Relaxed structures from a DFT study of these cases:
- a layer of atomic O on the Si-terminated IrSi(011) surface; axes b < a < c, 5.1 O atoms/nm²
- subsurface interstitial O under the Si-terminated IrSi(011) surface; axes b < a < c
- inward diffusion of O at the Si-terminated IrSi(011) surface; axes b < a < c
- outward diffusion of O at the Si-terminated IrSi(011) surface; axes b < a < c
- the transition state for diffusion of O into the Si-terminated IrSi(011) surface; axes b < a < c

They can include metastable forms, forms that only their symmetry keeps from distorting, and reference structures, such as a clean host or a free molecule. Many lattices were held, and may come from another functional. Learned potentials proposed many of the starting structures, and made any amorphous part.

A slab (32 Ir, 4 O and 32 Si atoms), relaxed in rev-vdW-DF2 with the first 20 atoms held:
68
Lattice="9.0045 0 0 -2.1388 8.7468 0 0 0 24.1" pbc="T T F"
Si 1.628 0.965 5.5
Si 7.384 2.563 5.5
Si 5.061 5.339 5.5
Si 1.812 6.936 5.5
Ir 3.87 0.513 6.288
Ir 8.356 0.492 6.288
Ir 2.784 4.865 6.288
Ir 7.303 4.887 6.288
Ir 0.675 2.987 6.55
Ir 5.194 3.008 6.55
Ir -0.377 7.381 6.55
Ir 4.108 7.36 6.55
Si 6.166 0.937 7.338
Si 2.918 2.535 7.338
Si 0.594 5.311 7.338
Si 6.351 6.908 7.338
Si 2.835 0.018 8.418
Si 8.591 1.615 8.418
Si 6.268 4.391 8.418
Si 3.02 5.989 8.418
Ir -0.474 3.925 9.254
Ir 4.01 3.902 9.254
Ir -1.562 8.275 9.254
Ir 2.959 8.298 9.254
Ir 1.891 2.029 9.475
Ir 6.414 2.054 9.475
Ir 0.842 6.428 9.475
Ir 5.324 6.402 9.475
Si 4.135 1.586 10.235
Si 1.805 4.353 10.235
Si -1.437 5.959 10.235
Si 5.238 8.727 10.235
Si 0.727 0.745 11.316
Si 7.384 3.49 11.316
Si 4.16 5.119 11.316
Si 1.812 7.863 11.316
Ir 5.102 3.026 12.102
Ir 0.636 3.072 12.102
Ir -0.469 7.399 12.102
Ir 4.069 7.445 12.102
Ir 3.013 1.127 12.342
Ir 7.556 1.178 12.342
Ir 6.446 5.501 12.342
Ir 1.984 5.552 12.342
Si 5.261 0.716 13.094
Si 2.917 3.466 13.093
Si -0.311 5.089 13.094
Si 6.35 7.84 13.093
Si -0.557 2.651 14.245
Si 5.228 4.283 14.245
Si 2.876 7.024 14.245
Si -0.344 8.657 14.245
Ir 6.131 2.107 14.806
Ir 1.772 2.289 14.804
Ir 0.56 6.481 14.807
Ir 5.205 6.663 14.804
Ir 3.984 0.302 15.081
Ir 8.587 0.431 15.081
Ir 7.417 4.676 15.081
Ir 3.016 4.804 15.081
Si 4.013 2.578 15.942
Si 0.812 4.234 15.942
Si -1.558 6.951 15.942
Si 4.245 8.608 15.942
O 3.818 3.893 16.882
O -0.512 4.113 16.882
O -1.753 8.267 16.882
O 2.921 8.486 16.882

A slab (32 Ir, 4 O and 32 Si atoms), relaxed in rev-vdW-DF2 with the first 20 atoms held:
68
Lattice="9.0045 0 0 -2.1388 8.7468 0 0 0 24.1" pbc="T T F"
Si 1.628 0.965 5.5
Si 7.384 2.563 5.5
Si 5.061 5.339 5.5
Si 1.812 6.936 5.5
Ir 3.87 0.513 6.288
Ir 8.356 0.492 6.288
Ir 2.784 4.865 6.288
Ir 7.303 4.887 6.288
Ir 0.675 2.987 6.55
Ir 5.194 3.008 6.55
Ir -0.377 7.381 6.55
Ir 4.108 7.36 6.55
Si 6.166 0.937 7.338
Si 2.918 2.535 7.338
Si 0.594 5.311 7.338
Si 6.351 6.908 7.338
Si 2.835 0.018 8.418
Si 8.591 1.615 8.418
Si 6.268 4.391 8.418
Si 3.02 5.989 8.418
Ir 2.968 8.311 9.242
Ir -0.483 3.93 9.263
Ir 4.01 3.897 9.257
Ir -1.566 8.269 9.272
Ir 0.832 6.45 9.446
Ir 1.895 2.013 9.465
Ir 6.416 2.072 9.49
Ir 5.323 6.395 9.476
Si 4.148 1.616 10.236
Si 1.788 4.33 10.176
Si -1.442 5.956 10.239
Si 5.239 8.733 10.218
Si 0.695 0.786 11.324
Si 4.113 5.147 11.307
Si 1.765 7.928 11.287
Si 7.356 3.509 11.366
Ir 0.649 3.108 12.03
Ir -0.533 7.446 12.049
Ir 4.042 7.478 12.022
Ir 5.05 3.103 12.156
Ir 1.883 5.642 12.166
Ir 2.99 1.173 12.31
Ir 7.516 1.239 12.264
Ir 6.411 5.547 12.34
Si 5.279 0.776 13.042
Si 2.828 3.618 13.107
Si -0.347 4.995 13.094
Si 6.291 7.897 13.074
Si 2.852 6.973 14.128
Si -0.431 8.664 14.191
Si 5.115 4.349 14.312
Ir 1.688 2.215 14.639
Ir 0.564 6.566 14.599
Ir 5.061 6.699 14.744
Ir 6.121 2.222 14.819
Ir 3.977 0.345 14.943
Ir 7.305 4.877 15.046
Ir 8.516 0.411 15.088
Si -0.526 2.766 15.194
Ir 2.876 4.754 15.259
Si 3.868 2.635 15.741
Si 4.138 8.607 15.867
Si -0.972 6.859 16.404
O -0.366 3.855 16.546
Si 0.822 5.104 16.514
O -1.793 8.187 16.794
O 2.808 8.524 16.804
O -0.001 6.142 17.586

A slab (32 Ir, 4 O and 32 Si atoms), relaxed in rev-vdW-DF2 with the first 20 atoms held:
68
Lattice="9.0045 0 0 -2.1388 8.7468 0 0 0 24.1" pbc="T T F"
Si 1.628 0.965 5.5
Si 7.384 2.563 5.5
Si 5.061 5.339 5.5
Si 1.812 6.936 5.5
Ir 3.87 0.513 6.288
Ir 8.356 0.492 6.288
Ir 2.784 4.865 6.288
Ir 7.303 4.887 6.288
Ir 0.675 2.987 6.55
Ir 5.194 3.008 6.55
Ir -0.377 7.381 6.55
Ir 4.108 7.36 6.55
Si 6.166 0.937 7.338
Si 2.918 2.535 7.338
Si 0.594 5.311 7.338
Si 6.351 6.908 7.338
Si 2.835 0.018 8.418
Si 8.591 1.615 8.418
Si 6.268 4.391 8.418
Si 3.02 5.989 8.418
Ir -1.571 8.273 9.249
Ir 2.958 8.307 9.242
Ir -0.473 3.932 9.255
Ir 4.006 3.904 9.265
Ir 0.831 6.447 9.449
Ir 5.328 6.386 9.441
Ir 1.889 2.027 9.479
Ir 6.429 2.058 9.505
Si 4.153 1.607 10.221
Si 1.796 4.362 10.211
Si -1.446 5.957 10.246
Si 5.226 8.697 10.205
Si 0.697 0.783 11.301
Si 7.365 3.518 11.333
Si 4.168 5.107 11.345
Si 1.808 7.895 11.337
Ir -0.494 7.422 12.043
Ir 4.113 7.444 12.002
Ir 0.614 3.111 12.086
Ir 2.94 1.192 12.242
Ir 5.077 3.039 12.165
Ir 1.959 5.616 12.204
Ir 7.522 1.219 12.294
Ir 6.455 5.484 12.383
Si 5.263 0.643 13.02
Si 6.294 7.829 13.026
Si 2.87 3.574 13.128
Si -0.238 5.181 13.136
Si -0.54 2.614 14.198
Si -0.418 8.614 14.189
Si 5.211 4.209 14.329
Ir 5.125 6.54 14.705
Ir 6.117 2.056 14.779
Ir 1.782 2.272 14.802
Ir 3.963 0.263 14.862
Ir 8.513 0.356 14.97
Ir 7.461 4.628 15.045
Ir 0.611 6.522 14.995
Ir 3.064 4.738 15.274
Si -1.658 6.919 15.833
Si 3.047 7.172 15.768
Si 0.807 4.22 15.945
Si 3.888 2.57 15.971
Si 5.454 0.818 16.67
O 6.939 8.199 16.776
O -0.51 4.039 16.883
O 3.548 8.022 17.233
O 4.445 1.921 17.46

A slab (32 Ir, 4 O and 32 Si atoms), relaxed in rev-vdW-DF2 with the first 20 atoms held:
68
Lattice="9.0045 0 0 -2.1388 8.7468 0 0 0 24.1" pbc="T T F"
Si 1.628 0.965 5.5
Si 7.384 2.563 5.5
Si 5.061 5.339 5.5
Si 1.812 6.936 5.5
Ir 3.87 0.513 6.288
Ir 8.356 0.492 6.288
Ir 2.784 4.865 6.288
Ir 7.303 4.887 6.288
Ir 0.675 2.987 6.55
Ir 5.194 3.008 6.55
Ir -0.377 7.381 6.55
Ir 4.108 7.36 6.55
Si 6.166 0.937 7.338
Si 2.918 2.535 7.338
Si 0.594 5.311 7.338
Si 6.351 6.908 7.338
Si 2.835 0.018 8.418
Si 8.591 1.615 8.418
Si 6.268 4.391 8.418
Si 3.02 5.989 8.418
Ir 2.969 8.31 9.245
Ir -0.479 3.935 9.252
Ir 4.004 3.899 9.256
Ir -1.569 8.273 9.284
Ir 1.884 2.015 9.452
Ir 6.428 2.066 9.488
Ir 0.845 6.446 9.46
Ir 5.313 6.401 9.477
Si 4.156 1.613 10.198
Si 1.781 4.326 10.193
Si -1.432 5.964 10.208
Si 5.225 8.727 10.242
Si 0.679 0.772 11.345
Si 4.11 5.15 11.31
Si 1.783 7.937 11.305
Si 7.375 3.512 11.369
Ir 0.657 3.104 12.049
Ir 5.07 3.059 12.106
Ir -0.488 7.41 12.094
Ir 4.025 7.475 12.098
Ir 2.93 1.207 12.211
Ir 1.904 5.637 12.19
Ir 6.355 5.562 12.245
Ir 7.51 1.242 12.287
Si -0.328 5.066 13.004
Si 5.213 0.787 13.063
Si 2.853 3.57 13.076
Si 6.308 7.872 13.059
Si 2.886 6.929 14.199
Si -0.356 8.646 14.213
Si 5.146 4.306 14.251
Ir 1.724 2.201 14.688
Ir 0.543 6.563 14.693
Ir 5.207 6.673 14.842
Ir 6.166 2.219 14.892
Ir 7.44 4.761 14.906
Ir 8.543 0.478 15.004
Ir 4.092 0.28 15.052
Ir 2.988 4.661 15.15
Si -0.462 2.784 15.635
Si 3.914 2.582 15.744
Si 4.164 8.612 15.73
Si 7.072 6.744 16.389
O 1.278 5.616 16.47
O -1.707 8.33 16.683
Si -0.179 4.917 16.841
O -0.062 3.315 17.239
O -1.204 5.921 17.688

A slab (32 Ir, 4 O and 32 Si atoms), relaxed in rev-vdW-DF2 with the first 20 atoms held:
68
Lattice="9.0045 0 0 -2.1388 8.7468 0 0 0 24.1" pbc="T T F"
Si 1.628 0.965 5.5
Si 7.384 2.563 5.5
Si 5.061 5.339 5.5
Si 1.812 6.936 5.5
Ir 3.87 0.513 6.288
Ir 8.356 0.492 6.288
Ir 2.784 4.865 6.288
Ir 7.303 4.887 6.288
Ir 0.675 2.987 6.55
Ir 5.194 3.008 6.55
Ir -0.377 7.381 6.55
Ir 4.108 7.36 6.55
Si 6.166 0.937 7.338
Si 2.918 2.535 7.338
Si 0.594 5.311 7.338
Si 6.351 6.908 7.338
Si 2.835 0.018 8.418
Si 8.591 1.615 8.418
Si 6.268 4.391 8.418
Si 3.02 5.989 8.418
Ir 3.989 3.906 9.228
Ir -0.478 3.93 9.252
Ir -1.576 8.277 9.266
Ir 2.962 8.308 9.276
Ir 1.893 2.005 9.443
Ir 6.412 2.067 9.476
Ir 0.853 6.438 9.465
Ir 5.313 6.387 9.46
Si 1.795 4.324 10.185
Si -1.417 5.981 10.181
Si 5.215 8.707 10.219
Si 4.147 1.633 10.28
Si 7.364 3.481 11.35
Si 4.112 5.082 11.349
Si 1.771 7.912 11.345
Si 0.696 0.755 11.355
Ir 0.658 3.081 12.001
Ir 5.108 2.987 12.147
Ir 6.336 5.546 12.146
Ir -0.518 7.405 12.067
Ir 4.024 7.445 12.053
Ir 7.471 1.227 12.22
Ir 1.895 5.596 12.244
Ir 2.946 1.14 12.302
Si -0.35 5.045 12.953
Si 6.292 7.84 13.026
Si 2.928 3.492 13.053
Si 5.242 0.799 13.218
Si 2.791 6.874 14.185
Si -0.559 8.533 14.412
Ir 1.442 2.187 14.603
Ir 6.994 4.483 14.564
Ir 0.426 6.425 14.702
Ir 5.039 6.601 14.722
Ir 8.299 0.518 14.885
Ir 2.783 4.617 15.047
Ir 4.036 0.097 15.13
Ir 5.929 2.176 15.253
Si 3.539 2.399 15.65
Si -0.535 2.945 15.665
Si 4.955 4.4 15.896
Si 4.171 8.529 16.057
Si -0.836 5.487 16.415
O -0.347 3.984 17.029
Si 5.586 6.547 17.036
O 7.207 6.436 17.406
O 5.022 5.024 17.465
O 4.698 7.863 17.557

A slab (32 Ir, 4 O and 32 Si atoms), relaxed in rev-vdW-DF2 with the first 20 atoms held:
68
Lattice="9.0045 0 0 -2.1388 8.7468 0 0 0 24.1" pbc="T T F"
Si 1.628 0.965 5.5
Si 7.384 2.563 5.5
Si 5.061 5.339 5.5
Si 1.812 6.936 5.5
Ir 3.87 0.513 6.288
Ir 8.356 0.492 6.288
Ir 2.784 4.865 6.288
Ir 7.303 4.887 6.288
Ir 0.675 2.987 6.55
Ir 5.194 3.008 6.55
Ir -0.377 7.381 6.55
Ir 4.108 7.36 6.55
Si 6.166 0.937 7.338
Si 2.918 2.535 7.338
Si 0.594 5.311 7.338
Si 6.351 6.908 7.338
Si 2.835 0.018 8.418
Si 8.591 1.615 8.418
Si 6.268 4.391 8.418
Si 3.02 5.989 8.418
Ir 2.974 8.309 9.247
Ir -0.479 3.934 9.256
Ir 4.006 3.901 9.261
Ir -1.572 8.275 9.262
Ir 0.838 6.449 9.444
Ir 1.886 2.019 9.471
Ir 6.429 2.071 9.483
Ir 5.324 6.395 9.482
Si 4.167 1.62 10.192
Si 1.777 4.332 10.203
Si -1.434 5.958 10.224
Si 5.229 8.727 10.227
Si 0.674 0.805 11.321
Si 4.104 5.164 11.31
Si 1.77 7.951 11.299
Si 7.381 3.52 11.367
Ir -0.516 7.456 12.021
Ir 0.652 3.118 12.097
Ir 5.064 3.091 12.1
Ir 4.028 7.487 12.061
Ir 2.943 1.233 12.192
Ir 1.87 5.669 12.181
Ir 7.5 1.252 12.268
Ir 6.397 5.557 12.315
Si 5.201 0.777 13.05
Si 6.312 7.906 13.023
Si 2.865 3.662 13.132
Si -0.352 5.049 13.08
Si 5.123 4.301 14.247
Si 2.877 6.848 14.204
Si -0.343 8.634 14.161
Ir 1.81 2.182 14.667
Ir 0.554 6.527 14.698
Ir 5.16 6.693 14.734
Ir 6.193 2.203 14.812
Ir 8.569 0.475 14.983
Ir 7.297 4.865 15.012
Ir 4.094 0.255 15.053
Si -0.398 2.852 15.136
Ir 3.056 4.591 15.369
Si 4.179 8.576 15.712
Si 4.01 2.506 15.786
Si -1.227 6.912 16.352
O -0.348 3.92 16.51
O -1.824 8.365 16.728
Si 0.652 5.319 16.771
O 2.129 4.948 17.257
O -0.426 6.236 17.67

A slab (32 Ir, 4 O and 32 Si atoms), relaxed in rev-vdW-DF2 with the first 20 atoms held:
68
Lattice="9.0045 0 0 -2.1388 8.7468 0 0 0 24.1" pbc="T T F"
Si 1.628 0.965 5.5
Si 7.384 2.563 5.5
Si 5.061 5.339 5.5
Si 1.812 6.936 5.5
Ir 3.87 0.513 6.288
Ir 8.356 0.492 6.288
Ir 2.784 4.865 6.288
Ir 7.303 4.887 6.288
Ir 0.675 2.987 6.55
Ir 5.194 3.008 6.55
Ir -0.377 7.381 6.55
Ir 4.108 7.36 6.55
Si 6.166 0.937 7.338
Si 2.918 2.535 7.338
Si 0.594 5.311 7.338
Si 6.351 6.908 7.338
Si 2.835 0.018 8.418
Si 8.591 1.615 8.418
Si 6.268 4.391 8.418
Si 3.02 5.989 8.418
Ir -0.483 3.94 9.248
Ir 4.005 3.904 9.254
Ir -1.575 8.278 9.267
Ir 2.975 8.297 9.261
Ir 1.884 2.017 9.445
Ir 6.436 2.06 9.489
Ir 0.844 6.439 9.475
Ir 5.309 6.408 9.465
Si 4.161 1.603 10.166
Si 1.778 4.335 10.223
Si -1.433 5.969 10.211
Si 5.225 8.726 10.253
Si 0.68 0.758 11.331
Si 4.111 5.176 11.304
Si 1.791 7.9 11.318
Si 7.397 3.527 11.369
Ir 0.663 3.082 12.044
Ir 5.084 3.063 12.054
Ir -0.497 7.412 12.116
Ir 4.043 7.481 12.135
Ir 2.952 1.185 12.164
Ir 7.509 1.245 12.302
Ir 1.893 5.634 12.277
Ir 6.373 5.568 12.251
Si 2.872 3.517 12.967
Si 5.191 0.793 13.066
Si -0.349 4.995 13.125
Si 6.342 7.917 13.065
Si 5.161 4.346 14.168
Si 2.826 6.992 14.244
Si -0.361 8.624 14.225
Ir 1.781 2.184 14.612
Ir 5.141 6.767 14.743
Ir 6.173 2.259 14.833
Ir 0.517 6.519 14.827
Ir 2.97 4.703 14.972
Ir 7.419 4.656 15.043
Ir 4.082 0.323 15.094
Ir 8.567 0.533 15.062
Si -0.275 2.845 15.64
Si 3.905 2.666 15.698
Si 4.175 8.713 15.715
O 6.474 6.197 16.207
Si -1.168 7.147 16.586
Si 0.241 5.122 16.695
O -1.649 8.651 16.897
O 0.374 3.529 17.129
O -0.45 6.176 17.791

A slab (32 Ir, 4 O and 32 Si atoms), relaxed in rev-vdW-DF2 with the first 20 atoms held:
68
Lattice="9.0045 0 0 -2.1388 8.7468 0 0 0 24.1" pbc="T T F"
Si 1.628 0.965 5.5
Si 7.384 2.563 5.5
Si 5.061 5.339 5.5
Si 1.812 6.936 5.5
Ir 3.87 0.513 6.288
Ir 8.356 0.492 6.288
Ir 2.784 4.865 6.288
Ir 7.303 4.887 6.288
Ir 0.675 2.987 6.55
Ir 5.194 3.008 6.55
Ir -0.377 7.381 6.55
Ir 4.108 7.36 6.55
Si 6.166 0.937 7.338
Si 2.918 2.535 7.338
Si 0.594 5.311 7.338
Si 6.351 6.908 7.338
Si 2.835 0.018 8.418
Si 8.591 1.615 8.418
Si 6.268 4.391 8.418
Si 3.02 5.989 8.418
Ir -0.484 3.935 9.245
Ir 4.003 3.907 9.248
Ir 2.962 8.309 9.228
Ir -1.561 8.273 9.285
Ir 1.886 2.021 9.428
Ir 6.404 2.073 9.457
Ir 0.849 6.439 9.469
Ir 5.329 6.397 9.491
Si 4.132 1.605 10.233
Si 1.787 4.321 10.196
Si -1.425 5.962 10.235
Si 5.227 8.735 10.214
Si 4.142 5.117 11.327
Si 1.813 7.923 11.309
Si 0.741 0.742 11.353
Si 7.393 3.509 11.361
Ir 0.675 3.08 12.034
Ir 5.113 3.039 12.137
Ir -0.444 7.38 12.126
Ir 4.056 7.46 12.081
Ir 7.529 1.236 12.22
Ir 1.939 5.609 12.215
Ir 2.992 1.177 12.327
Ir 6.404 5.542 12.313
Si 5.302 0.782 13.076
Si 2.865 3.516 13.121
Si -0.285 5.003 13.052
Si 6.334 7.922 13.07
Si 2.92 6.918 14.182
Si -0.251 8.62 14.197
Si 5.2 4.269 14.254
Ir 0.575 6.524 14.72
Ir 1.753 2.15 14.768
Ir 5.223 6.661 14.817
Ir 4.166 0.275 15.049
Ir 7.472 4.736 14.984
Ir 8.716 0.321 15.177
Ir 6.196 2.218 15.178
Ir 3.055 4.64 15.153
Si 3.905 2.568 15.8
Si 4.213 8.563 15.774
Si -1.659 7.013 15.952
O 0.337 1.954 16.366
Si 8.036 2.972 16.452
O 1.304 5.64 16.573
Si -0.24 5.259 16.986
O -1.11 6.603 17.494
O -0.566 3.875 17.843

A slab (32 Ir, 4 O and 32 Si atoms), relaxed in rev-vdW-DF2 with the first 20 atoms held:
68
Lattice="9.0045 0 0 -2.1388 8.7468 0 0 0 24.1" pbc="T T F"
Si 1.628 0.965 5.5
Si 7.384 2.563 5.5
Si 5.061 5.339 5.5
Si 1.812 6.936 5.5
Ir 3.87 0.513 6.288
Ir 8.356 0.492 6.288
Ir 2.784 4.865 6.288
Ir 7.303 4.887 6.288
Ir 0.675 2.987 6.55
Ir 5.194 3.008 6.55
Ir -0.377 7.381 6.55
Ir 4.108 7.36 6.55
Si 6.166 0.937 7.338
Si 2.918 2.535 7.338
Si 0.594 5.311 7.338
Si 6.351 6.908 7.338
Si 2.835 0.018 8.418
Si 8.591 1.615 8.418
Si 6.268 4.391 8.418
Si 3.02 5.989 8.418
Ir 4.007 3.897 9.242
Ir 2.96 8.312 9.248
Ir -0.484 3.931 9.254
Ir -1.565 8.27 9.272
Ir 1.894 2.016 9.44
Ir 0.838 6.448 9.448
Ir 6.399 2.078 9.47
Ir 5.33 6.387 9.487
Si 1.796 4.325 10.168
Si -1.432 5.962 10.247
Si 5.229 8.723 10.201
Si 4.13 1.618 10.275
Si 0.732 0.775 11.337
Si 4.131 5.111 11.315
Si 1.788 7.932 11.315
Si 7.372 3.504 11.358
Ir 0.704 3.084 12.012
Ir -0.519 7.443 12.059
Ir 4.069 7.453 12.07
Ir 7.521 1.24 12.193
Ir 5.083 3.077 12.194
Ir 1.904 5.643 12.151
Ir 6.41 5.538 12.35
Ir 3.03 1.156 12.396
Si -0.302 4.984 13.018
Si 5.328 0.746 13.078
Si 6.311 7.95 13.101
Si 2.846 3.643 13.192
Si 2.935 6.816 14.183
Si -0.334 8.599 14.24
Si 5.101 4.305 14.324
Ir 0.604 6.462 14.611
Ir 1.734 2.17 14.73
Ir 5.229 6.679 14.83
Ir 6.212 2.152 14.872
Ir 7.358 4.755 14.899
Ir 4.065 0.239 14.99
Ir 8.68 0.336 15.239
Ir 2.984 4.611 15.426
Si -0.396 2.777 15.46
Si 3.958 2.496 15.788
Si 4.252 8.604 15.891
Si -1.486 6.984 15.987
O -0.502 4.036 16.658
Si 0.475 5.488 16.752
O 2.929 8.433 16.825
O 1.942 5.077 17.263
O -0.688 6.542 17.423

A slab (32 Ir, 4 O and 32 Si atoms), relaxed in rev-vdW-DF2 with the first 20 atoms held:
68
Lattice="9.0045 0 0 -2.1388 8.7468 0 0 0 24.1" pbc="T T F"
Si 1.628 0.965 5.5
Si 7.384 2.563 5.5
Si 5.061 5.339 5.5
Si 1.812 6.936 5.5
Ir 3.87 0.513 6.288
Ir 8.356 0.492 6.288
Ir 2.784 4.865 6.288
Ir 7.303 4.887 6.288
Ir 0.675 2.987 6.55
Ir 5.194 3.008 6.55
Ir -0.377 7.381 6.55
Ir 4.108 7.36 6.55
Si 6.166 0.937 7.338
Si 2.918 2.535 7.338
Si 0.594 5.311 7.338
Si 6.351 6.908 7.338
Si 2.835 0.018 8.418
Si 8.591 1.615 8.418
Si 6.268 4.391 8.418
Si 3.02 5.989 8.418
Ir -1.583 8.278 9.245
Ir 2.969 8.311 9.247
Ir -0.486 3.935 9.251
Ir 4.009 3.887 9.254
Ir 0.857 6.443 9.426
Ir 1.87 2.017 9.482
Ir 6.435 2.06 9.489
Ir 5.313 6.397 9.492
Si 4.161 1.608 10.19
Si 1.774 4.325 10.203
Si -1.422 5.972 10.202
Si 5.227 8.722 10.261
Si 4.104 5.164 11.294
Si 1.805 7.933 11.323
Si 0.686 0.77 11.368
Si 7.392 3.497 11.357
Ir -0.506 7.398 11.948
Ir 5.073 3.07 12.071
Ir 2.946 1.204 12.158
Ir 0.649 3.09 12.172
Ir 1.893 5.648 12.177
Ir 4.058 7.462 12.171
Ir 7.512 1.222 12.316
Ir 6.354 5.56 12.265
Si -0.343 5.128 12.966
Si 5.157 0.748 13.057
Si 2.894 3.614 13.076
Si 6.422 7.864 13.089
Si 5.076 4.357 14.192
Si 2.885 6.893 14.266
Ir 1.849 2.119 14.646
Ir 0.536 6.624 14.615
Ir 6.135 2.235 14.724
Si -0.377 2.876 14.768
Ir 7.298 4.819 14.83
Ir 8.479 0.556 14.939
Ir 5.222 6.715 14.898
Ir 4.118 0.269 15.151
Ir 2.991 4.603 15.278
Si -0.386 8.612 15.289
Si 4.19 8.655 15.749
Si 4.023 2.583 15.763
O -0.341 3.868 16.229
Si 7.223 6.67 16.374
Si 0.478 5.351 16.614
O -1.503 8.361 16.618
O 1.956 5.025 17.141
O -0.754 6.047 17.555

A slab (32 Ir, 4 O and 32 Si atoms), relaxed in rev-vdW-DF2 with the first 20 atoms held:
68
Lattice="9.0045 0 0 -2.1388 8.7468 0 0 0 24.1" pbc="T T F"
Si 1.628 0.965 5.5
Si 7.384 2.563 5.5
Si 5.061 5.339 5.5
Si 1.812 6.936 5.5
Ir 3.87 0.513 6.288
Ir 8.356 0.492 6.288
Ir 2.784 4.865 6.288
Ir 7.303 4.887 6.288
Ir 0.675 2.987 6.55
Ir 5.194 3.008 6.55
Ir -0.377 7.381 6.55
Ir 4.108 7.36 6.55
Si 6.166 0.937 7.338
Si 2.918 2.535 7.338
Si 0.594 5.311 7.338
Si 6.351 6.908 7.338
Si 2.835 0.018 8.418
Si 8.591 1.615 8.418
Si 6.268 4.391 8.418
Si 3.02 5.989 8.418
Ir 3.999 3.91 9.244
Ir 2.96 8.31 9.25
Ir -0.477 3.941 9.251
Ir -1.573 8.279 9.261
Ir 1.902 2.011 9.447
Ir 6.413 2.074 9.46
Ir 0.846 6.446 9.481
Ir 5.343 6.386 9.469
Si 4.146 1.597 10.242
Si 1.797 4.346 10.192
Si 5.215 8.713 10.223
Si -1.421 5.979 10.263
Si 0.737 0.716 11.333
Si 4.188 5.118 11.32
Si 7.391 3.52 11.356
Si 1.828 7.882 11.371
Ir 0.676 3.072 11.97
Ir 4.106 7.468 12.046
Ir 5.119 2.999 12.135
Ir 7.539 1.248 12.205
Ir 1.982 5.611 12.209
Ir -0.478 7.376 12.181
Ir 2.978 1.127 12.312
Ir 6.416 5.51 12.354
Si 2.873 3.472 12.948
Si 5.355 0.716 13.126
Si -0.174 4.995 13.131
Si 6.305 7.935 13.072
Si 5.112 4.339 14.228
Si -0.435 8.707 14.304
Ir 1.551 2.297 14.609
Ir 5.093 6.719 14.704
Ir 0.537 6.592 14.845
Ir 7.328 4.79 14.87
Ir 2.919 4.904 14.898
Ir 3.972 0.438 14.962
Ir 6.089 2.238 14.996
Ir 8.475 0.439 15.145
Si 3.688 2.726 15.642
Si -0.509 2.872 15.608
Si 4.005 8.568 15.801
Si 7.193 7.079 15.895
Si 2.314 6.575 16.524
O -0.487 4.022 16.939
Si 0.004 5.63 16.954
O 3.355 7.724 17.156
O -1.3 6.582 17.429
O 1.397 5.94 17.806

A slab (32 Ir, 4 O and 32 Si atoms), relaxed in rev-vdW-DF2 with the first 20 atoms held:
68
Lattice="9.0045 0 0 -2.1388 8.7468 0 0 0 24.1" pbc="T T F"
Si 1.628 0.965 5.5
Si 7.384 2.563 5.5
Si 5.061 5.339 5.5
Si 1.812 6.936 5.5
Ir 3.87 0.513 6.288
Ir 8.356 0.492 6.288
Ir 2.784 4.865 6.288
Ir 7.303 4.887 6.288
Ir 0.675 2.987 6.55
Ir 5.194 3.008 6.55
Ir -0.377 7.381 6.55
Ir 4.108 7.36 6.55
Si 6.166 0.937 7.338
Si 2.918 2.535 7.338
Si 0.594 5.311 7.338
Si 6.351 6.908 7.338
Si 2.835 0.018 8.418
Si 8.591 1.615 8.418
Si 6.268 4.391 8.418
Si 3.02 5.989 8.418
Ir 3.982 3.914 9.208
Ir 2.983 8.306 9.244
Ir -0.458 3.939 9.257
Ir -1.576 8.281 9.314
Ir 6.409 2.091 9.399
Ir 1.885 2.004 9.473
Ir 5.324 6.408 9.512
Ir 0.857 6.456 9.471
Si 4.15 1.576 10.159
Si 1.797 4.317 10.215
Si -1.416 5.964 10.232
Si 7.353 0.026 10.292
Si 7.428 3.428 11.337
Si 4.119 5.176 11.297
Si 1.827 7.945 11.334
Si 0.733 0.76 11.398
Ir 5.123 3.007 11.788
Ir 0.713 3.085 12.094
Ir -0.496 7.41 12.113
Ir 3.045 1.156 12.238
Ir 1.897 5.645 12.198
Ir 4.056 7.464 12.194
Ir 6.407 5.5 12.251
Ir 7.557 1.195 12.358
Si -0.355 5.006 13.021
Si 5.298 0.927 13.226
Si 6.307 7.833 13.177
O 4.191 3.722 13.469
Si 2.514 4.012 13.751
Si 2.866 6.878 14.251
Si -0.344 8.499 14.274
Ir 1.615 2.058 14.643
Ir 0.585 6.373 14.742
Si 5.051 4.2 14.87
Ir 7.324 4.662 14.905
Ir 5.109 6.573 14.982
Ir 4.023 0.242 15.121
Ir 8.631 0.169 15.307
Ir 6.15 2.066 15.29
Si -0.492 2.628 15.492
Si 3.592 2.487 15.882
Ir 2.979 4.888 15.923
Si 4.109 8.499 15.873
Si -1.553 6.867 16.034
O -0.501 3.865 16.71
Si 0.328 5.359 16.88
O -0.863 6.386 17.512
O 1.737 5.036 17.598
